Relaxed structures: P42/mnm TiO2(100) on Pnma MgB4(101)

3 cells of TiO2(100) on 1 of MgB4(101), with [010] along [010]; the film is strained by +3.6% and −4.6% in the plane and +1.0% along its normal. The learned potential PET-MAD placed the film on the substrate, for up to three pairs of terminations. DFT then relaxed up to 6 Å on each side of the interface, with the rest of the substrate held and the rest of the film rigid, and the same atoms of each slab alone.

The strained slab of P42/mnm TiO2(100) alone (48 O and 24 Ti atoms), relaxed in r2SCAN+rVV10:
72
Lattice="4.3772 0 0 0 9.1951 0 0 0 32" pbc="T T F"
O 2.844 0.401 7.005
O 2.844 3.466 7.005
O 2.844 6.531 7.005
Ti 3.373 1.933 7.913
Ti 3.373 4.998 7.913
Ti 3.373 8.063 7.913
O 0.178 0.402 8.707
O 0.178 3.467 8.707
O 0.178 6.532 8.707
O 2.28 1.934 9.354
O 2.28 4.999 9.354
O 2.28 8.064 9.354
Ti 1.248 0.401 10.2
Ti 1.248 3.466 10.2
Ti 1.248 6.531 10.2
O 0.437 1.934 11.064
O 0.437 4.999 11.064
O 0.437 8.064 11.064
O 2.63 0.402 11.649
O 2.63 3.467 11.649
O 2.63 6.532 11.649
Ti 3.475 1.93 12.524
Ti 3.475 4.995 12.524
Ti 3.475 8.06 12.524
O 4.348 0.401 13.412
O 4.348 3.466 13.412
O 4.348 6.531 13.412
O 2.157 1.937 13.954
O 2.157 5.002 13.954
O 2.157 8.067 13.954
Ti 1.286 0.399 14.841
Ti 1.286 3.464 14.841
Ti 1.286 6.529 14.841
O 0.412 1.928 15.73
O 0.412 4.993 15.73
O 0.412 8.058 15.73
O 2.603 0.393 16.27
O 2.603 3.458 16.27
O 2.603 6.523 16.27
Ti 3.475 1.93 17.159
Ti 3.475 4.995 17.159
Ti 3.475 8.06 17.159
O 4.348 0.401 18.046
O 4.348 3.466 18.046
O 4.348 6.531 18.046
O 2.157 1.937 18.588
O 2.157 5.002 18.588
O 2.157 8.067 18.588
Ti 1.286 0.399 19.475
Ti 1.286 3.464 19.475
Ti 1.286 6.529 19.475
O 0.458 1.935 20.361
O 0.458 5 20.361
O 0.458 8.066 20.361
O 2.636 0.403 20.937
O 2.636 3.468 20.937
O 2.636 6.533 20.937
Ti 3.431 1.935 21.799
Ti 3.431 5 21.799
Ti 3.431 8.065 21.799
O 0.09 0.401 22.657
O 0.09 3.466 22.657
O 0.09 6.531 22.657
O 2.374 1.937 23.298
O 2.374 5.002 23.298
O 2.374 8.067 23.298
Ti 1.187 0.394 24.088
Ti 1.187 3.459 24.088
Ti 1.187 6.524 24.088
O 0.657 1.932 24.999
O 0.657 4.997 24.999
O 0.657 8.062 24.999
